Relaxed structures from a DFT study of the etch step HBr(g) → Br (on 1 Hf) + H (on 1 O) (HBr splitting its H-Br bond, starting over Hf and O) on amorphous HfO2 with 6.7 F per nm²

They can include metastable forms and reference structures, such as a clean host or a free molecule. Learned potentials proposed many of the starting structures, and made any amorphous part.

A slab (F8H6Hf28O55), relaxed in r2SCAN+rVV10 with the first 49 atoms held:
97
Lattice="11.0452 0 0 -0.3012 10.8186 0 0 0 25" pbc="T T F"
H 3.936 6.808 6
O 4.147 7.473 6.655
H 0.503 1.544 7.021
H 2.618 3.776 7.005
O 1.034 0.885 7.479
O 1.971 3.436 7.627
H 6.892 8.544 7.691
O 1.544 9.102 7.87
O 9.528 8.735 8.066
Hf 3.057 7.979 8.209
H 4.377 10.627 8.22
O 2.018 6.307 8.3
O 4.565 9.685 8.312
O 6.901 8.257 8.61
Hf -0.088 9.996 8.559
O 10.165 4.413 8.75
Hf 2.333 1.742 8.914
O 4.261 1.958 8.916
Hf 1.026 4.792 8.981
H 6.879 6.044 8.958
O 9.872 0.572 9.287
O 6.962 5.309 9.578
O 7.571 2.533 9.751
Hf 8.725 8.243 9.782
O 1.72 0.124 9.932
Hf 5.617 9.168 10.042
O 1.548 3.061 10.13
Hf 8.717 4.309 10.109
O 3.958 7.954 10.117
Hf 5.618 2.347 10.356
O 9.403 6.454 10.389
O 10.53 9.066 10.431
O 5.564 0.263 10.567
Hf 8.797 1.012 10.78
O 7.66 9.826 10.836
O 0.983 5.385 10.872
O 5.046 4.194 10.951
O 6.887 7.56 10.973
O 9.74 2.813 11.216
Hf 6.206 5.764 11.69
O 1.466 8.172 11.661
Hf 0.733 10.249 11.7
Hf -0.152 6.857 11.828
Hf 0.517 3.438 11.92
O 7.726 4.499 11.956
O 4.279 2.079 12.061
O 6.846 1.814 12.203
Hf 3.387 7.977 12.179
O 5.192 9.052 12.168
O 9.942 0.186 12.27
O 0.973 1.496 12.355
O 4.181 6.145 12.361
O 10.298 5.041 12.611
O 2.767 10.194 12.584
Hf 5.16 0.323 12.651
Hf 7.39 8.704 12.745
Hf 4.038 3.961 12.816
O 9.405 8.119 12.823
O 2.051 4.093 13.187
O 6.862 6.835 13.388
O 6.704 10.458 13.516
Hf 7.39 3.179 13.607
O 5.777 4.398 13.658
O 0.41 9.893 13.733
O 0.403 6.852 13.933
Hf 10.733 1.061 14.001
O 2.974 8.087 14.233
O 8.798 1.779 14.343
O -0.043 3.142 14.253
O 3.796 2.723 14.537
O 4.444 0.111 14.553
Hf 10.303 5.129 14.597
O 8.315 4.734 14.751
Hf 10.124 8.613 14.776
Hf 2.224 10.106 14.758
O 7.856 8.664 14.924
O 1.532 1.175 15.032
O 6.404 1.906 14.972
Hf 1.919 3.299 15.128
Hf 7.783 0.232 15.187
Hf 7.492 6.596 15.243
O 3.317 5.159 15.372
Hf 1.912 6.85 15.404
O 9.51 10.513 15.358
O 9.484 6.819 15.621
O 0.854 5.022 15.843
F 5.478 7.112 15.762
Hf 4.633 1.604 15.914
O 0.957 8.607 15.864
F 3.352 0.02 16.642
F 6.428 0.175 16.727
F 5.229 3.509 16.781
Hf 4.641 5.486 16.776
F 2.878 2.642 16.866
F 6.781 5.552 16.911
F 3.182 7.05 17.046
F 4.227 5.27 18.609

A slab (BrF8H7Hf28O55), relaxed in r2SCAN+rVV10 with the first 49 atoms held:
99
Lattice="11.0452 0 0 -0.3012 10.8186 0 0 0 25" pbc="T T F"
H 3.936 6.808 6
O 4.147 7.473 6.655
H 0.503 1.544 7.021
H 2.618 3.776 7.005
O 1.034 0.885 7.479
O 1.971 3.436 7.627
H 6.892 8.544 7.691
O 1.544 9.102 7.87
O 9.528 8.735 8.066
Hf 3.057 7.979 8.209
H 4.377 10.627 8.22
O 2.018 6.307 8.3
O 4.565 9.685 8.312
O 6.901 8.257 8.61
Hf -0.088 9.996 8.559
O 10.165 4.413 8.75
Hf 2.333 1.742 8.914
O 4.261 1.958 8.916
Hf 1.026 4.792 8.981
H 6.879 6.044 8.958
O 9.872 0.572 9.287
O 6.962 5.309 9.578
O 7.571 2.533 9.751
Hf 8.725 8.243 9.782
O 1.72 0.124 9.932
Hf 5.617 9.168 10.042
O 1.548 3.061 10.13
Hf 8.717 4.309 10.109
O 3.958 7.954 10.117
Hf 5.618 2.347 10.356
O 9.403 6.454 10.389
O 10.53 9.066 10.431
O 5.564 0.263 10.567
Hf 8.797 1.012 10.78
O 7.66 9.826 10.836
O 0.983 5.385 10.872
O 5.046 4.194 10.951
O 6.887 7.56 10.973
O 9.74 2.813 11.216
Hf 6.206 5.764 11.69
O 1.466 8.172 11.661
Hf 0.733 10.249 11.7
Hf -0.152 6.857 11.828
Hf 0.517 3.438 11.92
O 7.726 4.499 11.956
O 4.279 2.079 12.061
O 6.846 1.814 12.203
Hf 3.387 7.977 12.179
O 5.192 9.052 12.168
O 9.961 0.178 12.251
O 0.984 1.498 12.357
O 4.18 6.146 12.36
O 10.299 5.041 12.613
O 2.768 10.189 12.582
Hf 5.168 0.322 12.651
Hf 4.037 3.959 12.816
O 9.402 8.119 12.822
Hf 7.384 8.712 12.757
O 2.05 4.097 13.19
O 6.86 6.839 13.39
Hf 7.392 3.187 13.601
O 6.696 10.458 13.559
O 5.777 4.405 13.654
O 0.411 9.891 13.732
O 0.403 6.852 13.935
Hf 10.733 1.058 13.984
O 2.974 8.087 14.238
O 8.797 1.769 14.279
O -0.043 3.139 14.252
O 4.427 0.138 14.539
O 3.799 2.732 14.543
Hf 10.305 5.123 14.599
O 8.317 4.729 14.752
Hf 10.119 8.604 14.77
Hf 2.222 10.104 14.751
O 7.87 8.649 14.933
O 1.519 1.173 15.046
O 6.422 1.938 15.004
Hf 1.92 3.296 15.127
Hf 7.787 0.282 15.223
Hf 7.494 6.593 15.244
O 9.516 10.513 15.348
O 3.317 5.161 15.384
Hf 1.91 6.851 15.408
O 9.49 6.809 15.627
O 0.855 5.017 15.846
F 5.483 7.112 15.775
Hf 4.633 1.597 15.923
O 0.952 8.606 15.869
F 3.341 0.007 16.638
F 6.297 0.153 16.677
F 5.215 3.505 16.81
Hf 4.641 5.488 16.783
F 2.87 2.626 16.871
F 6.783 5.54 16.912
F 3.18 7.052 17.052
H 10.197 1.028 17.465
Br 9.015 1.791 17.711
F 4.236 5.286 18.623

A slab (BrF8H7Hf28O55), relaxed in r2SCAN+rVV10 with the first 49 atoms held:
99
Lattice="11.0452 0 0 -0.3012 10.8186 0 0 0 25" pbc="T T F"
H 3.936 6.808 6
O 4.147 7.473 6.655
H 0.503 1.544 7.021
H 2.618 3.776 7.005
O 1.034 0.885 7.479
O 1.971 3.436 7.627
H 6.892 8.544 7.691
O 1.544 9.102 7.87
O 9.528 8.735 8.066
Hf 3.057 7.979 8.209
H 4.377 10.627 8.22
O 2.018 6.307 8.3
O 4.565 9.685 8.312
O 6.901 8.257 8.61
Hf -0.088 9.996 8.559
O 10.165 4.413 8.75
Hf 2.333 1.742 8.914
O 4.261 1.958 8.916
Hf 1.026 4.792 8.981
H 6.879 6.044 8.958
O 9.872 0.572 9.287
O 6.962 5.309 9.578
O 7.571 2.533 9.751
Hf 8.725 8.243 9.782
O 1.72 0.124 9.932
Hf 5.617 9.168 10.042
O 1.548 3.061 10.13
Hf 8.717 4.309 10.109
O 3.958 7.954 10.117
Hf 5.618 2.347 10.356
O 9.403 6.454 10.389
O 10.53 9.066 10.431
O 5.564 0.263 10.567
Hf 8.797 1.012 10.78
O 7.66 9.826 10.836
O 0.983 5.385 10.872
O 5.046 4.194 10.951
O 6.887 7.56 10.973
O 9.74 2.813 11.216
Hf 6.206 5.764 11.69
O 1.466 8.172 11.661
Hf 0.733 10.249 11.7
Hf -0.152 6.857 11.828
Hf 0.517 3.438 11.92
O 7.726 4.499 11.956
O 4.279 2.079 12.061
O 6.846 1.814 12.203
Hf 3.387 7.977 12.179
O 5.192 9.052 12.168
O 9.947 0.182 12.265
O 0.978 1.492 12.35
O 4.181 6.145 12.361
O 10.292 5.045 12.606
O 2.77 10.192 12.586
Hf 5.163 0.323 12.651
Hf 7.39 8.706 12.747
Hf 4.035 3.96 12.817
O 9.404 8.119 12.823
O 2.052 4.096 13.193
O 6.864 6.836 13.387
O 6.703 10.456 13.529
Hf 7.39 3.182 13.604
O 5.776 4.4 13.659
O 0.411 9.89 13.732
O 0.402 6.851 13.933
Hf 10.733 1.062 13.992
O -0.039 3.144 14.219
O 2.974 8.085 14.235
O 8.797 1.776 14.313
O 3.792 2.726 14.542
O 4.445 0.119 14.551
Hf 10.302 5.124 14.59
O 8.315 4.731 14.756
Hf 10.124 8.61 14.774
Hf 2.227 10.105 14.754
O 7.862 8.659 14.928
O 1.534 1.17 15.028
O 6.41 1.916 14.981
Hf 1.909 3.291 15.136
Hf 7.79 0.248 15.192
Hf 7.493 6.597 15.243
O 3.312 5.157 15.384
Hf 1.91 6.85 15.403
O 9.514 10.514 15.355
O 9.487 6.814 15.624
O 0.847 5.023 15.842
F 5.476 7.108 15.759
Hf 4.635 1.607 15.915
O 0.955 8.604 15.867
F 3.353 0.016 16.641
F 6.425 0.179 16.727
F 5.234 3.515 16.786
Hf 4.64 5.489 16.777
F 2.887 2.634 16.87
F 6.786 5.563 16.922
F 3.18 7.051 17.049
Br 10.372 2.171 17.581
H 9.908 3.411 18.105
F 4.232 5.277 18.615

A slab (BrF8H7Hf28O55), relaxed in r2SCAN+rVV10 with the first 49 atoms held:
99
Lattice="11.0452 0 0 -0.3012 10.8186 0 0 0 25" pbc="T T F"
H 3.936 6.808 6
O 4.147 7.473 6.655
H 0.503 1.544 7.021
H 2.618 3.776 7.005
O 1.034 0.885 7.479
O 1.971 3.436 7.627
H 6.892 8.544 7.691
O 1.544 9.102 7.87
O 9.528 8.735 8.066
Hf 3.057 7.979 8.209
H 4.377 10.627 8.22
O 2.018 6.307 8.3
O 4.565 9.685 8.312
O 6.901 8.257 8.61
Hf -0.088 9.996 8.559
O 10.165 4.413 8.75
Hf 2.333 1.742 8.914
O 4.261 1.958 8.916
Hf 1.026 4.792 8.981
H 6.879 6.044 8.958
O 9.872 0.572 9.287
O 6.962 5.309 9.578
O 7.571 2.533 9.751
Hf 8.725 8.243 9.782
O 1.72 0.124 9.932
Hf 5.617 9.168 10.042
O 1.548 3.061 10.13
Hf 8.717 4.309 10.109
O 3.958 7.954 10.117
Hf 5.618 2.347 10.356
O 9.403 6.454 10.389
O 10.53 9.066 10.431
O 5.564 0.263 10.567
Hf 8.797 1.012 10.78
O 7.66 9.826 10.836
O 0.983 5.385 10.872
O 5.046 4.194 10.951
O 6.887 7.56 10.973
O 9.74 2.813 11.216
Hf 6.206 5.764 11.69
O 1.466 8.172 11.661
Hf 0.733 10.249 11.7
Hf -0.152 6.857 11.828
Hf 0.517 3.438 11.92
O 7.726 4.499 11.956
O 4.279 2.079 12.061
O 6.846 1.814 12.203
Hf 3.387 7.977 12.179
O 5.192 9.052 12.168
O 9.963 0.177 12.251
O 0.982 1.499 12.354
O 4.181 6.146 12.358
Hf 5.164 0.32 12.649
O 10.298 5.041 12.615
O 2.769 10.188 12.581
Hf 4.038 3.959 12.817
O 9.404 8.121 12.825
Hf 7.387 8.714 12.757
O 2.052 4.096 13.192
O 6.864 6.839 13.391
Hf 7.394 3.187 13.591
O 6.696 10.458 13.559
O 5.78 4.409 13.651
O 0.411 9.892 13.734
O 0.405 6.851 13.935
Hf 10.735 1.059 13.989
O 2.979 8.085 14.237
O 8.797 1.771 14.258
O -0.039 3.138 14.255
O 4.43 0.138 14.539
O 3.807 2.736 14.545
Hf 10.309 5.122 14.602
O 8.32 4.719 14.765
Hf 10.12 8.61 14.775
Hf 2.222 10.107 14.754
O 7.871 8.647 14.933
O 1.535 1.175 15.031
O 6.424 1.949 15.006
Hf 1.924 3.292 15.129
Hf 7.794 0.288 15.219
Hf 7.498 6.595 15.242
O 9.508 10.52 15.348
O 3.325 5.162 15.387
Hf 1.912 6.853 15.407
O 9.491 6.808 15.626
O 0.862 5.02 15.844
F 5.503 7.118 15.809
Hf 4.634 1.594 15.922
O 0.956 8.605 15.867
F 3.348 0.003 16.637
F 6.31 0.144 16.67
F 5.235 3.501 16.822
Hf 4.641 5.488 16.788
F 2.885 2.628 16.869
F 6.795 5.504 16.902
H 7.774 3.218 17.077
F 3.186 7.051 17.054
Br 8.737 2.28 17.569
F 4.236 5.277 18.625

A slab (BrF8H7Hf28O55), relaxed in r2SCAN+rVV10 with the first 49 atoms held:
99
Lattice="11.0452 0 0 -0.3012 10.8186 0 0 0 25" pbc="T T F"
H 3.936 6.808 6
O 4.147 7.473 6.655
H 0.503 1.544 7.021
H 2.618 3.776 7.005
O 1.034 0.885 7.479
O 1.971 3.436 7.627
H 6.892 8.544 7.691
O 1.544 9.102 7.87
O 9.528 8.735 8.066
Hf 3.057 7.979 8.209
H 4.377 10.627 8.22
O 2.018 6.307 8.3
O 4.565 9.685 8.312
O 6.901 8.257 8.61
Hf -0.088 9.996 8.559
O 10.165 4.413 8.75
Hf 2.333 1.742 8.914
O 4.261 1.958 8.916
Hf 1.026 4.792 8.981
H 6.879 6.044 8.958
O 9.872 0.572 9.287
O 6.962 5.309 9.578
O 7.571 2.533 9.751
Hf 8.725 8.243 9.782
O 1.72 0.124 9.932
Hf 5.617 9.168 10.042
O 1.548 3.061 10.13
Hf 8.717 4.309 10.109
O 3.958 7.954 10.117
Hf 5.618 2.347 10.356
O 9.403 6.454 10.389
O 10.53 9.066 10.431
O 5.564 0.263 10.567
Hf 8.797 1.012 10.78
O 7.66 9.826 10.836
O 0.983 5.385 10.872
O 5.046 4.194 10.951
O 6.887 7.56 10.973
O 9.74 2.813 11.216
Hf 6.206 5.764 11.69
O 1.466 8.172 11.661
Hf 0.733 10.249 11.7
Hf -0.152 6.857 11.828
Hf 0.517 3.438 11.92
O 7.726 4.499 11.956
O 4.279 2.079 12.061
O 6.846 1.814 12.203
Hf 3.387 7.977 12.179
O 5.192 9.052 12.168
O 9.975 0.171 12.233
O 0.983 1.498 12.347
O 4.192 6.142 12.367
Hf 5.157 0.297 12.647
O 10.294 5.039 12.613
O 2.787 10.171 12.571
Hf 4.049 3.944 12.833
O 9.391 8.114 12.825
Hf 7.363 8.748 12.789
O 2.056 4.086 13.196
O 6.849 6.854 13.402
Hf 7.463 3.212 13.527
O 5.812 4.374 13.628
O 6.642 10.478 13.64
O 0.427 9.877 13.715
O 0.411 6.842 13.931
Hf 10.729 1.05 13.979
O 8.76 1.705 14.227
O -0.059 3.13 14.236
O 2.993 8.084 14.235
O 4.382 0.245 14.522
O 3.814 2.757 14.592
Hf 10.311 5.119 14.606
O 8.324 4.723 14.732
Hf 2.214 10.093 14.734
Hf 10.141 8.572 14.763
O 1.537 1.171 15.005
O 7.875 8.653 14.958
Hf 1.906 3.283 15.125
O 6.476 2.14 15.218
Hf 7.49 6.585 15.249
Hf 7.897 0.228 15.347
O 9.565 10.469 15.299
O 3.336 5.17 15.411
Hf 1.932 6.84 15.409
O 9.486 6.792 15.625
O 0.868 5.009 15.836
O 0.967 8.593 15.85
F 5.519 7.135 15.866
Hf 4.518 1.565 16.014
H 6.926 2.538 16
F 6.097 0.091 16.516
F 2.988 10.772 16.64
F 6.761 5.417 16.836
Hf 4.638 5.493 16.834
F 2.802 2.548 16.887
F 5.102 3.468 16.926
F 3.177 7.066 17.058
Br 8.59 1.69 17.478
F 4.225 5.343 18.67

A slab (BrF8H7Hf28O55), relaxed in r2SCAN+rVV10 with the first 49 atoms held:
99
Lattice="11.0452 0 0 -0.3012 10.8186 0 0 0 25" pbc="T T F"
H 3.936 6.808 6
O 4.147 7.473 6.655
H 0.503 1.544 7.021
H 2.618 3.776 7.005
O 1.034 0.885 7.479
O 1.971 3.436 7.627
H 6.892 8.544 7.691
O 1.544 9.102 7.87
O 9.528 8.735 8.066
Hf 3.057 7.979 8.209
H 4.377 10.627 8.22
O 2.018 6.307 8.3
O 4.565 9.685 8.312
O 6.901 8.257 8.61
Hf -0.088 9.996 8.559
O 10.165 4.413 8.75
Hf 2.333 1.742 8.914
O 4.261 1.958 8.916
Hf 1.026 4.792 8.981
H 6.879 6.044 8.958
O 9.872 0.572 9.287
O 6.962 5.309 9.578
O 7.571 2.533 9.751
Hf 8.725 8.243 9.782
O 1.72 0.124 9.932
Hf 5.617 9.168 10.042
O 1.548 3.061 10.13
Hf 8.717 4.309 10.109
O 3.958 7.954 10.117
Hf 5.618 2.347 10.356
O 9.403 6.454 10.389
O 10.53 9.066 10.431
O 5.564 0.263 10.567
Hf 8.797 1.012 10.78
O 7.66 9.826 10.836
O 0.983 5.385 10.872
O 5.046 4.194 10.951
O 6.887 7.56 10.973
O 9.74 2.813 11.216
Hf 6.206 5.764 11.69
O 1.466 8.172 11.661
Hf 0.733 10.249 11.7
Hf -0.152 6.857 11.828
Hf 0.517 3.438 11.92
O 7.726 4.499 11.956
O 4.279 2.079 12.061
O 6.846 1.814 12.203
Hf 3.387 7.977 12.179
O 5.192 9.052 12.168
O 9.937 0.215 12.277
O 0.992 1.49 12.349
O 4.18 6.138 12.355
O 10.294 5.032 12.607
O 2.761 10.167 12.561
Hf 5.202 0.327 12.665
Hf 4.004 3.954 12.808
O 9.388 8.123 12.834
Hf 7.379 8.719 12.766
O 2.033 4.097 13.192
O 6.864 6.832 13.391
Hf 7.295 3.211 13.596
O 6.741 10.479 13.555
O 5.742 4.419 13.67
O 0.416 9.872 13.72
O 0.395 6.837 13.927
Hf 10.793 1.027 13.995
O 2.969 8.065 14.234
O -0.046 3.116 14.261
O 8.817 1.851 14.414
O 4.395 0.116 14.508
O 3.785 2.72 14.53
Hf 10.289 5.115 14.594
O 8.298 4.688 14.746
Hf 2.229 10.069 14.741
Hf 10.124 8.584 14.777
O 1.544 1.152 15.015
O 6.385 1.847 14.955
O 7.8 8.642 14.997
Hf 1.921 3.29 15.146
O 9.485 10.471 15.239
H 8.968 2.254 15.311
Hf 7.463 6.574 15.255
Hf 7.736 0.13 15.369
O 3.298 5.132 15.387
Hf 1.904 6.827 15.411
O 9.46 6.788 15.602
O 0.838 5.013 15.836
F 5.447 7.073 15.758
Hf 4.619 1.56 15.911
O 0.935 8.576 15.858
F 5.81 10.744 16.586
F 3.015 10.79 16.611
F 5.206 3.483 16.756
Hf 4.624 5.451 16.797
F 2.866 2.6 16.863
F 6.76 5.526 16.915
F 3.164 7.028 17.05
Br 8.625 1.674 17.421
F 4.186 5.228 18.618

A slab (BrF8H7Hf28O55), relaxed in r2SCAN+rVV10 with the first 49 atoms held:
99
Lattice="11.0452 0 0 -0.3012 10.8186 0 0 0 25" pbc="T T F"
H 3.936 6.808 6
O 4.147 7.473 6.655
H 0.503 1.544 7.021
H 2.618 3.776 7.005
O 1.034 0.885 7.479
O 1.971 3.436 7.627
H 6.892 8.544 7.691
O 1.544 9.102 7.87
O 9.528 8.735 8.066
Hf 3.057 7.979 8.209
H 4.377 10.627 8.22
O 2.018 6.307 8.3
O 4.565 9.685 8.312
O 6.901 8.257 8.61
Hf -0.088 9.996 8.559
O 10.165 4.413 8.75
Hf 2.333 1.742 8.914
O 4.261 1.958 8.916
Hf 1.026 4.792 8.981
H 6.879 6.044 8.958
O 9.872 0.572 9.287
O 6.962 5.309 9.578
O 7.571 2.533 9.751
Hf 8.725 8.243 9.782
O 1.72 0.124 9.932
Hf 5.617 9.168 10.042
O 1.548 3.061 10.13
Hf 8.717 4.309 10.109
O 3.958 7.954 10.117
Hf 5.618 2.347 10.356
O 9.403 6.454 10.389
O 10.53 9.066 10.431
O 5.564 0.263 10.567
Hf 8.797 1.012 10.78
O 7.66 9.826 10.836
O 0.983 5.385 10.872
O 5.046 4.194 10.951
O 6.887 7.56 10.973
O 9.74 2.813 11.216
Hf 6.206 5.764 11.69
O 1.466 8.172 11.661
Hf 0.733 10.249 11.7
Hf -0.152 6.857 11.828
Hf 0.517 3.438 11.92
O 7.726 4.499 11.956
O 4.279 2.079 12.061
O 6.846 1.814 12.203
Hf 3.387 7.977 12.179
O 5.192 9.052 12.168
O 9.94 0.178 12.264
O 0.981 1.481 12.331
O 4.188 6.155 12.367
Hf 5.185 0.335 12.637
O 10.31 5.071 12.614
O 2.791 10.198 12.563
Hf 7.369 8.709 12.734
Hf 4.044 3.958 12.805
O 9.398 8.124 12.786
O 2.069 4.089 13.175
O 6.896 6.827 13.358
O 6.702 10.469 13.522
Hf 7.394 3.188 13.608
O 5.781 4.418 13.653
O 0.414 9.876 13.723
Hf 10.733 1.054 13.985
O 0.391 6.901 14.044
O -0.052 3.128 14.16
O 8.798 1.781 14.325
O 2.847 8.112 14.282
O 4.471 0.178 14.528
O 3.826 2.768 14.548
Hf 10.307 5.139 14.595
Hf 10.045 8.613 14.711
Hf 2.295 10.124 14.681
O 8.321 4.713 14.755
O 7.865 8.662 14.879
O 1.527 1.183 15.006
O 6.427 1.952 15.004
Hf 1.915 3.253 15.101
Hf 7.779 0.261 15.188
Hf 7.503 6.563 15.22
O 9.493 10.52 15.349
O 3.261 5.194 15.509
Hf 1.881 6.76 15.636
O 9.465 6.83 15.603
F 5.538 7.089 15.651
O 0.837 4.901 15.781
Hf 4.647 1.638 15.937
O 0.928 8.853 15.936
F 3.377 0.012 16.602
F 6.403 0.196 16.718
F 2.881 2.597 16.849
F 5.211 3.544 16.818
Hf 4.689 5.556 16.813
F 6.812 5.581 16.929
F 3.482 7.271 16.911
H 0.851 8.885 16.908
Br 0.782 6.842 18.077
F 4.288 5.422 18.645
